Relaxed structures from a DFT study of the hcp Ru(0001) / 3.5 Cl atoms per nm² / hcp Ru(0001) junction

They can include metastable forms and reference structures, such as a clean host or a free molecule. Learned potentials proposed many of the starting structures, and made any amorphous part.

The stack (2 Cl and 87 Ru atoms), relaxed in r2SCAN under constraints:
89
Lattice="8.1127 0 0 -4.0563 7.0258 0 0 0 33" pbc="T T F"
Ru 0 1.561 6.5
Ru 2.704 1.561 6.5
Ru 5.408 1.561 6.5
Ru -1.352 3.903 6.5
Ru 1.352 3.903 6.5
Ru 4.056 3.903 6.5
Ru -2.704 6.245 6.5
Ru 0 6.245 6.5
Ru 2.704 6.245 6.5
Ru 0 0 8.631
Ru 2.704 0 8.631
Ru 5.408 0 8.631
Ru -1.352 2.342 8.631
Ru 1.352 2.342 8.631
Ru 4.056 2.342 8.631
Ru -2.704 4.684 8.631
Ru 0 4.684 8.631
Ru 2.704 4.684 8.631
Ru 5.401 1.553 10.736
Ru -1.359 3.901 10.749
Ru 1.367 3.901 10.739
Ru -2.704 6.241 10.75
Ru 0.001 6.261 10.739
Ru 0.001 1.551 10.761
Ru 2.696 1.563 10.753
Ru 4.068 3.902 10.763
Ru 2.71 6.243 10.752
Ru 6.756 2.288 12.849
Ru 0.056 4.71 12.821
Ru -0.002 0.018 12.897
Ru 2.676 0.003 12.916
Ru 5.413 0 12.875
Ru 1.347 2.33 12.869
Ru 4.052 2.344 12.905
Ru 2.726 4.679 12.888
Ru 5.392 4.691 12.895
Cl -0.949 3.771 14.631
Ru 5.29 1.485 15.028
Ru 2.694 1.559 15.036
Ru 1.436 3.947 15.047
Ru 2.683 6.211 15.04
Ru -2.767 6.316 15.041
Ru -0.008 6.299 15.037
Ru 4.023 3.897 15.08
Cl -0.931 1.847 16.522
Ru 1.369 2.349 17.2
Ru 3.987 2.338 17.205
Ru 2.685 4.674 17.213
Ru 5.399 4.686 17.216
Ru 4.073 6.922 17.239
Ru -1.382 7.011 17.174
Ru 1.301 6.97 17.214
Ru 0.003 4.742 17.252
Ru 2.681 1.549 19.341
Ru -1.373 3.871 19.334
Ru 1.326 3.882 19.344
Ru 4.053 3.881 19.332
Ru -0.017 1.544 19.378
Ru 5.387 1.556 19.362
Ru -2.714 6.217 19.352
Ru -0.022 6.231 19.354
Ru 2.681 6.237 19.352
Ru 1.335 2.325 21.48
Ru 4.044 2.323 21.481
Ru 6.742 2.327 21.458
Ru -0.017 4.666 21.483
Ru 2.689 4.664 21.479
Ru 5.399 4.661 21.489
Ru -1.366 7.009 21.461
Ru 1.336 7.008 21.487
Ru 4.043 7.004 21.49
Ru -0.015 1.54 23.6
Ru 2.689 1.54 23.6
Ru 5.393 1.54 23.6
Ru -1.367 3.882 23.6
Ru 1.337 3.882 23.6
Ru 4.041 3.882 23.6
Ru -2.719 6.224 23.6
Ru -0.015 6.224 23.6
Ru 2.689 6.224 23.6
Ru 1.337 2.321 25.731
Ru 4.041 2.321 25.731
Ru 6.746 2.321 25.731
Ru -0.015 4.663 25.731
Ru 2.689 4.663 25.731
Ru 5.393 4.663 25.731
Ru -1.367 7.005 25.731
Ru 1.337 7.005 25.731
Ru 4.041 7.005 25.731

The stack (2 Cl and 87 Ru atoms), relaxed in r2SCAN under constraints:
89
Lattice="8.1127 0 0 -4.0563 7.0258 0 0 0 33" pbc="T T F"
Ru 0 1.561 6.5
Ru 2.704 1.561 6.5
Ru 5.408 1.561 6.5
Ru -1.352 3.903 6.5
Ru 1.352 3.903 6.5
Ru 4.056 3.903 6.5
Ru -2.704 6.245 6.5
Ru 0 6.245 6.5
Ru 2.704 6.245 6.5
Ru 0 0 8.631
Ru 2.704 0 8.631
Ru 5.408 0 8.631
Ru -1.352 2.342 8.631
Ru 1.352 2.342 8.631
Ru 4.056 2.342 8.631
Ru -2.704 4.684 8.631
Ru 0 4.684 8.631
Ru 2.704 4.684 8.631
Ru 2.713 1.554 10.736
Ru -1.354 3.902 10.733
Ru -0.001 1.551 10.764
Ru 5.412 1.563 10.757
Ru 1.36 3.905 10.765
Ru 4.052 3.905 10.756
Ru -2.712 6.249 10.757
Ru -0.003 6.241 10.754
Ru 2.708 6.242 10.756
Ru 1.345 2.338 12.845
Ru -0.005 4.689 12.832
Ru -0.011 0.018 12.906
Ru 6.756 2.339 12.854
Ru 4.049 2.35 12.884
Ru 2.694 4.681 12.89
Ru 5.395 4.685 12.873
Ru -1.362 7.02 12.887
Ru 1.363 7.004 12.892
Ru 2.819 1.483 15.028
Ru 5.374 1.523 14.988
Ru 4.112 3.9 15.044
Ru -1.411 3.977 14.997
Ru -2.689 6.222 15.026
Ru -0.004 6.25 15.022
Ru 2.707 6.188 15.017
Cl 0.723 2.893 15.055
Cl 6.815 1.801 16.799
Ru 4.031 2.357 17.196
Ru -2.674 4.7 17.207
Ru 0.071 4.72 17.239
Ru 2.739 4.672 17.198
Ru 1.343 6.934 17.172
Ru -3.965 6.979 17.186
Ru -1.32 7.011 17.194
Ru 1.504 2.352 17.262
Ru 1.405 3.9 19.326
Ru 4.118 3.894 19.328
Ru -2.656 6.237 19.333
Ru 0.048 6.224 19.333
Ru 2.761 6.253 19.336
Ru 2.769 1.542 19.353
Ru 0.067 1.551 19.372
Ru 5.461 1.563 19.371
Ru -1.297 3.892 19.358
Ru -1.29 2.337 21.449
Ru 1.41 2.331 21.481
Ru 4.117 2.329 21.47
Ru -2.647 4.673 21.483
Ru 0.058 4.673 21.481
Ru 2.761 4.678 21.472
Ru -3.999 7.011 21.49
Ru -1.295 7.011 21.475
Ru 1.408 7.012 21.47
Ru 0.057 1.549 23.596
Ru 2.761 1.549 23.596
Ru 5.466 1.549 23.596
Ru -1.295 3.891 23.596
Ru 1.409 3.891 23.596
Ru 4.114 3.891 23.596
Ru -2.647 6.233 23.596
Ru 0.057 6.233 23.596
Ru 2.761 6.233 23.596
Ru -1.295 2.33 25.727
Ru 1.409 2.33 25.727
Ru 4.114 2.33 25.727
Ru -2.647 4.672 25.727
Ru 0.057 4.672 25.727
Ru 2.761 4.672 25.727
Ru -3.999 7.014 25.727
Ru -1.295 7.014 25.727
Ru 1.409 7.014 25.727

The stack (2 Cl and 88 Ru atoms), relaxed in r2SCAN under constraints:
90
Lattice="8.1127 0 0 -4.0563 7.0258 0 0 0 33" pbc="T T F"
Ru 0 1.561 6.5
Ru 2.704 1.561 6.5
Ru 5.408 1.561 6.5
Ru -1.352 3.903 6.5
Ru 1.352 3.903 6.5
Ru 4.056 3.903 6.5
Ru -2.704 6.245 6.5
Ru 0 6.245 6.5
Ru 2.704 6.245 6.5
Ru 0 0 8.631
Ru 2.704 0 8.631
Ru 5.408 0 8.631
Ru -1.352 2.342 8.631
Ru 1.352 2.342 8.631
Ru 4.056 2.342 8.631
Ru -2.704 4.684 8.631
Ru 0 4.684 8.631
Ru 2.704 4.684 8.631
Ru 0.001 1.561 10.747
Ru 4.054 3.903 10.75
Ru -2.702 6.243 10.747
Ru 2.697 1.555 10.756
Ru 5.408 1.558 10.75
Ru -1.351 3.902 10.758
Ru 1.354 3.903 10.751
Ru 0.002 6.244 10.752
Ru 2.702 6.241 10.78
Ru 4.052 2.337 12.826
Ru 0.017 0.007 12.886
Ru 5.391 0.008 12.898
Ru 1.351 2.341 12.854
Ru 6.756 2.343 12.878
Ru 0.012 4.689 12.877
Ru 2.704 4.661 12.899
Ru 5.407 4.676 12.876
Ru -1.352 7.022 12.853
Ru -0.094 1.591 14.973
Ru -1.326 3.915 15.041
Ru -2.724 6.147 14.973
Ru 2.719 6.251 15.044
Ru 5.503 1.563 15.056
Ru 1.302 3.989 15.055
Ru 4.108 3.978 15.057
Ru 0.053 6.156 15.057
Cl 3.115 1.797 15.441
Cl 1.007 0.576 16.912
Ru 6.732 0.809 17.296
Ru 5.459 3.147 17.308
Ru 0.012 3.242 17.295
Ru -1.237 5.41 17.296
Ru 4.07 5.42 17.295
Ru 1.391 5.483 17.311
Ru 4.216 0.782 17.379
Ru 2.79 3.251 17.379
Ru 0.07 0.035 19.526
Ru 2.771 0.031 19.497
Ru 5.479 0.029 19.474
Ru -1.269 2.364 19.454
Ru 1.417 2.377 19.498
Ru 4.105 2.365 19.466
Ru -2.638 4.737 19.453
Ru 0.054 4.71 19.474
Ru 2.771 4.722 19.475
Ru 1.425 0.818 21.596
Ru 4.121 0.811 21.604
Ru 6.826 0.815 21.601
Ru 0.064 3.155 21.6
Ru 2.767 3.156 21.605
Ru 5.476 3.157 21.571
Ru -1.288 5.496 21.6
Ru 1.416 5.496 21.594
Ru 4.124 5.496 21.602
Ru 0.065 0.031 23.72
Ru 2.769 0.031 23.72
Ru 5.474 0.031 23.72
Ru -1.287 2.373 23.72
Ru 1.417 2.373 23.72
Ru 4.122 2.373 23.72
Ru -2.639 4.715 23.72
Ru 0.065 4.715 23.72
Ru 2.769 4.715 23.72
Ru 1.417 0.811 25.851
Ru 4.122 0.811 25.851
Ru 6.826 0.811 25.851
Ru 0.065 3.153 25.851
Ru 2.769 3.153 25.851
Ru 5.474 3.153 25.851
Ru -1.287 5.495 25.851
Ru 1.417 5.495 25.851
Ru 4.122 5.495 25.851

The stack (2 Cl and 86 Ru atoms), relaxed in r2SCAN under constraints:
88
Lattice="8.1127 0 0 -4.0563 7.0258 0 0 0 33" pbc="T T F"
Ru 0 1.561 6.5
Ru 2.704 1.561 6.5
Ru 5.408 1.561 6.5
Ru -1.352 3.903 6.5
Ru 1.352 3.903 6.5
Ru 4.056 3.903 6.5
Ru -2.704 6.245 6.5
Ru 0 6.245 6.5
Ru 2.704 6.245 6.5
Ru 0 0 8.631
Ru 2.704 0 8.631
Ru 5.408 0 8.631
Ru -1.352 2.342 8.631
Ru 1.352 2.342 8.631
Ru 4.056 2.342 8.631
Ru -2.704 4.684 8.631
Ru 0 4.684 8.631
Ru 2.704 4.684 8.631
Ru 2.703 1.563 10.746
Ru 5.402 1.559 10.744
Ru 1.35 3.908 10.733
Ru -0.005 1.553 10.761
Ru -1.359 3.903 10.767
Ru 4.06 3.91 10.756
Ru -2.711 6.241 10.752
Ru -0.002 6.239 10.754
Ru 2.704 6.248 10.765
Ru 1.366 2.344 12.834
Ru 0.019 0.01 12.895
Ru -1.332 2.348 12.864
Ru 4.058 2.354 12.864
Ru -2.681 4.683 12.913
Ru -0.004 4.686 12.851
Ru 2.709 4.689 12.875
Ru -1.371 7.021 12.894
Ru 1.356 7.021 12.879
Ru 5.303 1.502 14.993
Ru 2.722 1.558 14.994
Ru 1.387 3.932 15.006
Ru 4.012 3.923 14.988
Ru 2.676 6.217 15.03
Ru -2.754 6.261 15.013
Ru -0.026 6.272 15.003
Cl -0.539 2.42 15.129
Cl -2.217 3.853 17.032
Ru -0.002 0.011 17.148
Ru 2.681 0.055 17.13
Ru 5.383 0 17.158
Ru 1.345 2.348 17.173
Ru 3.97 2.34 17.155
Ru 2.635 4.713 17.167
Ru 0.055 4.769 17.168
Ru -0.075 1.589 19.248
Ru 2.648 1.583 19.286
Ru 5.361 1.586 19.31
Ru -1.423 3.924 19.297
Ru 1.299 3.918 19.297
Ru 3.991 3.928 19.327
Ru -2.775 6.262 19.266
Ru -0.055 6.276 19.282
Ru 2.671 6.277 19.267
Ru 2.653 0.023 21.396
Ru 5.359 0.033 21.407
Ru 8.068 0.031 21.409
Ru 1.297 2.362 21.405
Ru 4.007 2.364 21.428
Ru 6.716 2.369 21.394
Ru -0.045 4.713 21.417
Ru 2.654 4.709 21.415
Ru 5.362 4.719 21.4
Ru -0.051 1.588 23.53
Ru 2.653 1.588 23.53
Ru 5.357 1.588 23.53
Ru -1.404 3.93 23.53
Ru 1.301 3.93 23.53
Ru 4.005 3.93 23.53
Ru -2.756 6.272 23.53
Ru -0.051 6.272 23.53
Ru 2.653 6.272 23.53
Ru 2.653 0.027 25.661
Ru 5.357 0.027 25.661
Ru 8.061 0.027 25.661
Ru 1.301 2.368 25.661
Ru 4.005 2.368 25.661
Ru 6.709 2.368 25.661
Ru -0.051 4.71 25.661
Ru 2.653 4.71 25.661
Ru 5.357 4.71 25.661

One of the parted halves (2 Cl and 43 Ru atoms), relaxed in r2SCAN with the first 18 atoms held:
45
Lattice="8.1127 0 0 -4.0563 7.0258 0 0 0 33" pbc="T T F"
Ru 0.045 1.537 23.648
Ru 2.75 1.537 23.648
Ru 5.454 1.537 23.648
Ru -1.307 3.879 23.648
Ru 1.398 3.879 23.648
Ru 4.102 3.879 23.648
Ru -2.659 6.221 23.648
Ru 0.045 6.221 23.648
Ru 2.75 6.221 23.648
Ru -1.307 2.318 25.779
Ru 1.398 2.318 25.779
Ru 4.102 2.318 25.779
Ru -2.659 4.66 25.779
Ru 0.046 4.66 25.779
Ru 2.75 4.66 25.779
Ru -4.011 7.002 25.779
Ru -1.307 7.002 25.779
Ru 1.398 7.002 25.779
Cl 0.038 2.98 15.568
Cl 2.829 6.362 15.654
Ru 1.578 2.448 17.288
Ru 0.039 4.63 17.335
Ru 2.834 4.654 17.32
Ru 1.252 6.999 17.305
Ru 4.07 2.293 17.371
Ru -2.591 4.728 17.421
Ru -1.29 6.99 17.377
Ru 5.489 1.514 19.344
Ru 0.053 1.543 19.427
Ru 2.744 1.535 19.394
Ru -1.282 3.829 19.354
Ru 1.419 3.884 19.374
Ru 4.127 3.88 19.395
Ru 0.02 6.224 19.4
Ru 2.746 6.245 19.416
Ru -2.716 6.262 19.363
Ru -1.31 2.32 21.513
Ru 1.393 2.324 21.525
Ru 4.113 2.317 21.518
Ru -2.652 4.657 21.531
Ru 0.037 4.657 21.53
Ru 2.754 4.669 21.52
Ru -4.01 7.013 21.518
Ru -1.314 6.991 21.53
Ru 1.393 7.005 21.542

One of the parted halves (1 Cl and 43 Ru atoms), relaxed in r2SCAN with the first 18 atoms held:
44
Lattice="8.1127 0 0 -4.0563 7.0258 0 0 0 33" pbc="T T F"
Ru 0.045 1.537 23.648
Ru 2.75 1.537 23.648
Ru 5.454 1.537 23.648
Ru -1.307 3.879 23.648
Ru 1.398 3.879 23.648
Ru 4.102 3.879 23.648
Ru -2.659 6.221 23.648
Ru 0.045 6.221 23.648
Ru 2.75 6.221 23.648
Ru -1.307 2.318 25.779
Ru 1.398 2.318 25.779
Ru 4.102 2.318 25.779
Ru -2.659 4.66 25.779
Ru 0.046 4.66 25.779
Ru 2.75 4.66 25.779
Ru -4.011 7.002 25.779
Ru -1.307 7.002 25.779
Ru 1.398 7.002 25.779
Cl -0.053 2.906 15.638
Ru 1.592 2.431 17.282
Ru 0.089 4.656 17.303
Ru 4.093 2.303 17.371
Ru 2.811 4.701 17.37
Ru -2.658 4.759 17.414
Ru 1.283 6.909 17.367
Ru -1.298 6.982 17.371
Ru -1.299 3.827 19.342
Ru 0.057 1.546 19.43
Ru 2.749 1.536 19.383
Ru 5.485 1.517 19.365
Ru 1.41 3.879 19.37
Ru 4.127 3.885 19.418
Ru 0.027 6.211 19.395
Ru -2.714 6.266 19.37
Ru 2.761 6.259 19.386
Ru -1.306 2.32 21.509
Ru 1.393 2.32 21.53
Ru 4.11 2.312 21.528
Ru -2.651 4.659 21.525
Ru 0.035 4.657 21.511
Ru 2.753 4.671 21.524
Ru -4.014 7.014 21.52
Ru -1.317 6.995 21.537
Ru 1.393 7.002 21.545

One of the parted halves (2 Cl and 43 Ru atoms), relaxed in r2SCAN with the first 18 atoms held:
45
Lattice="8.1127 0 0 -4.0563 7.0258 0 0 0 33" pbc="T T F"
Ru 0 1.561 6.5
Ru 2.704 1.561 6.5
Ru 5.408 1.561 6.5
Ru -1.352 3.903 6.5
Ru 1.352 3.903 6.5
Ru 4.056 3.903 6.5
Ru -2.704 6.245 6.5
Ru 0 6.245 6.5
Ru 2.704 6.245 6.5
Ru 0 0 8.631
Ru 2.704 0 8.631
Ru 5.408 0 8.631
Ru -1.352 2.342 8.631
Ru 1.352 2.342 8.631
Ru 4.056 2.342 8.631
Ru -2.704 4.684 8.631
Ru 0 4.684 8.631
Ru 2.704 4.684 8.631
Ru 1.353 3.907 10.737
Ru 4.063 3.905 10.749
Ru -2.705 6.235 10.748
Ru -0.008 1.563 10.761
Ru 2.696 1.559 10.758
Ru 5.408 1.566 10.754
Ru -1.35 3.904 10.765
Ru -0.003 6.233 10.761
Ru 2.719 6.244 10.751
Ru 5.415 0.002 12.885
Ru -0.007 0.07 12.918
Ru 4.043 2.324 12.906
Ru 6.752 2.34 12.853
Ru 1.336 2.359 12.863
Ru -2.673 4.639 12.922
Ru 0.001 4.642 12.932
Ru 2.716 4.705 12.878
Ru -1.366 7.006 12.883
Ru 4.086 3.894 14.947
Ru -2.796 6.219 14.859
Ru 2.712 6.226 14.901
Ru 0.041 6.257 14.905
Ru 2.669 1.482 14.961
Ru 5.207 1.467 14.99
Ru 1.426 4.025 14.972
Cl 1.211 2.354 16.637
Cl 5.517 3.066 16.71

One of the parted halves (45 Ru atoms), relaxed in r2SCAN with the first 18 atoms held:
45
Lattice="8.1127 0 0 -4.0563 7.0258 0 0 0 33" pbc="T T F"
Ru 0.045 1.537 23.648
Ru 2.75 1.537 23.648
Ru 5.454 1.537 23.648
Ru -1.307 3.879 23.648
Ru 1.398 3.879 23.648
Ru 4.102 3.879 23.648
Ru -2.659 6.221 23.648
Ru 0.045 6.221 23.648
Ru 2.75 6.221 23.648
Ru -1.307 2.318 25.779
Ru 1.398 2.318 25.779
Ru 4.102 2.318 25.779
Ru -2.659 4.66 25.779
Ru 0.046 4.66 25.779
Ru 2.75 4.66 25.779
Ru -4.011 7.002 25.779
Ru -1.307 7.002 25.779
Ru 1.398 7.002 25.779
Ru -1.307 2.319 17.318
Ru 1.398 2.319 17.318
Ru 4.102 2.319 17.319
Ru -2.659 4.661 17.319
Ru 0.046 4.661 17.318
Ru 2.75 4.661 17.318
Ru -4.011 7.003 17.318
Ru -1.307 7.003 17.318
Ru 1.398 7.003 17.319
Ru 0.046 1.537 19.37
Ru 2.75 1.537 19.37
Ru 5.454 1.538 19.37
Ru -1.307 3.879 19.371
Ru 1.398 3.879 19.37
Ru 4.102 3.879 19.37
Ru -2.659 6.221 19.37
Ru 0.045 6.221 19.371
Ru 2.75 6.221 19.371
Ru -1.307 2.321 21.517
Ru 1.398 2.321 21.517
Ru 4.102 2.321 21.517
Ru -2.659 4.663 21.517
Ru 0.046 4.662 21.517
Ru 2.75 4.663 21.517
Ru -4.011 7.004 21.517
Ru -1.307 7.004 21.517
Ru 1.398 7.004 21.517

One of the parted halves (45 Ru atoms), relaxed in r2SCAN with the first 18 atoms held:
45
Lattice="8.1127 0 0 -4.0563 7.0258 0 0 0 33" pbc="T T F"
Ru 0 1.561 6.5
Ru 2.704 1.561 6.5
Ru 5.408 1.561 6.5
Ru -1.352 3.903 6.5
Ru 1.352 3.903 6.5
Ru 4.056 3.903 6.5
Ru -2.704 6.245 6.5
Ru 0 6.245 6.5
Ru 2.704 6.245 6.5
Ru 0 0 8.631
Ru 2.704 0 8.631
Ru 5.408 0 8.631
Ru -1.352 2.342 8.631
Ru 1.352 2.342 8.631
Ru 4.056 2.342 8.631
Ru -2.704 4.684 8.631
Ru 0 4.684 8.631
Ru 2.704 4.684 8.631
Ru 0 1.559 10.761
Ru 2.704 1.559 10.761
Ru 5.408 1.558 10.761
Ru -1.352 3.9 10.762
Ru 1.352 3.9 10.762
Ru 4.056 3.9 10.761
Ru -2.704 6.242 10.762
Ru 0 6.242 10.762
Ru 2.704 6.242 10.762
Ru 0 0 12.908
Ru 2.704 0 12.909
Ru 5.408 0 12.909
Ru -1.352 2.342 12.909
Ru 1.352 2.342 12.909
Ru 4.056 2.342 12.909
Ru -2.704 4.683 12.908
Ru 0 4.683 12.909
Ru 2.704 4.684 12.909
Ru 0 1.56 14.96
Ru 2.704 1.56 14.96
Ru 5.408 1.56 14.96
Ru -1.352 3.902 14.961
Ru 1.352 3.902 14.961
Ru 4.056 3.902 14.96
Ru -2.704 6.244 14.96
Ru 0 6.244 14.96
Ru 2.704 6.244 14.96

One of the parted halves (2 Cl and 43 Ru atoms), relaxed in r2SCAN with the first 18 atoms held:
45
Lattice="8.1127 0 0 -4.0563 7.0258 0 0 0 33" pbc="T T F"
Ru 0.045 1.537 23.648
Ru 2.75 1.537 23.648
Ru 5.454 1.537 23.648
Ru -1.307 3.879 23.648
Ru 1.398 3.879 23.648
Ru 4.102 3.879 23.648
Ru -2.659 6.221 23.648
Ru 0.045 6.221 23.648
Ru 2.75 6.221 23.648
Ru -1.307 2.318 25.779
Ru 1.398 2.318 25.779
Ru 4.102 2.318 25.779
Ru -2.659 4.66 25.779
Ru 0.046 4.66 25.779
Ru 2.75 4.66 25.779
Ru -4.011 7.002 25.779
Ru -1.307 7.002 25.779
Ru 1.398 7.002 25.779
Cl 1.289 0.814 15.568
Cl 5.597 1.528 15.642
Ru 1.599 2.413 17.288
Ru 4.138 2.398 17.318
Ru 1.323 6.881 17.307
Ru -1.335 7.012 17.332
Ru 2.709 4.648 17.374
Ru -2.567 4.684 17.42
Ru 0.037 4.679 17.378
Ru 2.749 6.263 19.347
Ru 0.054 1.539 19.426
Ru 5.47 1.52 19.416
Ru 2.763 1.555 19.373
Ru -1.299 3.809 19.362
Ru 1.391 3.877 19.394
Ru 4.116 3.899 19.396
Ru 0.033 6.2 19.401
Ru -2.689 6.266 19.357
Ru -1.299 2.317 21.518
Ru 1.398 2.314 21.525
Ru 4.11 2.32 21.521
Ru -2.658 4.67 21.531
Ru 0.031 4.661 21.529
Ru 2.753 4.672 21.518
Ru -4.013 7.001 21.514
Ru -1.313 7 21.53
Ru 1.396 6.998 21.542

One of the parted halves (1 Cl and 45 Ru atoms), relaxed in r2SCAN with the first 18 atoms held:
46
Lattice="8.1127 0 0 -4.0563 7.0258 0 0 0 33" pbc="T T F"
Ru 0 1.561 6.5
Ru 2.704 1.561 6.5
Ru 5.408 1.561 6.5
Ru -1.352 3.903 6.5
Ru 1.352 3.903 6.5
Ru 4.056 3.903 6.5
Ru -2.704 6.245 6.5
Ru 0 6.245 6.5
Ru 2.704 6.245 6.5
Ru 0 0 8.631
Ru 2.704 0 8.631
Ru 5.408 0 8.631
Ru -1.352 2.342 8.631
Ru 1.352 2.342 8.631
Ru 4.056 2.342 8.631
Ru -2.704 4.684 8.631
Ru 0 4.684 8.631
Ru 2.704 4.684 8.631
Ru 0 1.559 10.755
Ru 2.702 1.561 10.766
Ru 5.411 1.56 10.766
Ru -1.352 3.901 10.755
Ru 1.352 3.901 10.755
Ru 4.056 3.901 10.762
Ru -2.704 6.243 10.762
Ru 0 6.241 10.767
Ru 2.704 6.243 10.762
Ru 0 0.004 12.907
Ru -1.345 2.347 12.916
Ru 1.344 2.347 12.916
Ru 4.056 2.345 12.906
Ru -2.7 4.681 12.906
Ru 0 4.674 12.915
Ru 2.7 4.681 12.907
Ru -1.355 7.023 12.906
Ru 1.355 7.023 12.906
Ru -0.001 1.554 14.954
Ru 2.698 1.564 14.976
Ru 5.414 1.565 14.976
Ru -1.359 3.905 14.954
Ru 1.358 3.905 14.954
Ru 4.056 3.933 14.952
Ru -2.735 6.228 14.952
Ru -0.001 6.235 14.976
Ru 2.734 6.228 14.952
Cl 4.055 0.775 16.906

One of the parted halves (1 Cl and 43 Ru atoms), relaxed in r2SCAN with the first 18 atoms held:
44
Lattice="8.1127 0 0 -4.0563 7.0258 0 0 0 33" pbc="T T F"
Ru 0.045 1.537 23.648
Ru 2.75 1.537 23.648
Ru 5.454 1.537 23.648
Ru -1.307 3.879 23.648
Ru 1.398 3.879 23.648
Ru 4.102 3.879 23.648
Ru -2.659 6.221 23.648
Ru 0.045 6.221 23.648
Ru 2.75 6.221 23.648
Ru -1.307 2.318 25.779
Ru 1.398 2.318 25.779
Ru 4.102 2.318 25.779
Ru -2.659 4.66 25.779
Ru 0.046 4.66 25.779
Ru 2.75 4.66 25.779
Ru -4.011 7.002 25.779
Ru -1.307 7.002 25.779
Ru 1.398 7.002 25.779
Cl 1.197 0.769 15.634
Ru 2.775 0.015 17.302
Ru 1.598 2.432 17.28
Ru 4.169 2.35 17.372
Ru -2.578 4.624 17.414
Ru 0.029 4.674 17.371
Ru 2.736 4.662 17.371
Ru 1.262 6.951 17.369
Ru -2.696 6.253 19.347
Ru 0.061 1.543 19.43
Ru 2.756 1.548 19.37
Ru 5.493 1.525 19.387
Ru -1.293 3.81 19.368
Ru 1.397 3.881 19.382
Ru 4.123 3.897 19.418
Ru 0.03 6.21 19.397
Ru 2.753 6.257 19.367
Ru -1.301 2.313 21.519
Ru 1.396 2.317 21.529
Ru 4.112 2.318 21.524
Ru -2.656 4.67 21.525
Ru 0.033 4.656 21.536
Ru 2.748 4.672 21.528
Ru -4.01 7.006 21.51
Ru -1.314 6.998 21.513
Ru 1.395 7.001 21.546

One of the parted halves (2 Cl and 43 Ru atoms, net moment 0.4 μB), relaxed in r2SCAN with the first 18 atoms held:
45
Lattice="8.1127 0 0 -4.0563 7.0258 0 0 0 33" pbc="T T F"
Ru 0.045 1.537 23.648
Ru 2.75 1.537 23.648
Ru 5.454 1.537 23.648
Ru -1.307 3.879 23.648
Ru 1.398 3.879 23.648
Ru 4.102 3.879 23.648
Ru -2.659 6.221 23.648
Ru 0.045 6.221 23.648
Ru 2.75 6.221 23.648
Ru -1.307 2.318 25.779
Ru 1.398 2.318 25.779
Ru 4.102 2.318 25.779
Ru -2.659 4.66 25.779
Ru 0.046 4.66 25.779
Ru 2.75 4.66 25.779
Ru -4.011 7.002 25.779
Ru -1.307 7.002 25.779
Ru 1.398 7.002 25.779
Cl 0.033 2.978 15.573
Cl 2.808 6.35 15.641
Ru 1.577 2.446 17.29
Ru 0.04 4.632 17.336
Ru 2.831 4.654 17.321
Ru 1.251 6.999 17.306
Ru 4.069 2.294 17.37
Ru -2.593 4.726 17.417
Ru -1.29 6.991 17.378
Ru 5.489 1.514 19.344
Ru 0.053 1.543 19.427
Ru 2.744 1.535 19.394
Ru -1.283 3.83 19.354
Ru 1.418 3.884 19.374
Ru 4.127 3.88 19.396
Ru 0.02 6.224 19.402
Ru 2.747 6.245 19.415
Ru -2.715 6.26 19.364
Ru -1.31 2.32 21.512
Ru 1.393 2.324 21.525
Ru 4.113 2.317 21.518
Ru -2.652 4.657 21.531
Ru 0.038 4.657 21.53
Ru 2.754 4.669 21.52
Ru -4.01 7.013 21.518
Ru -1.314 6.991 21.531
Ru 1.393 7.006 21.542
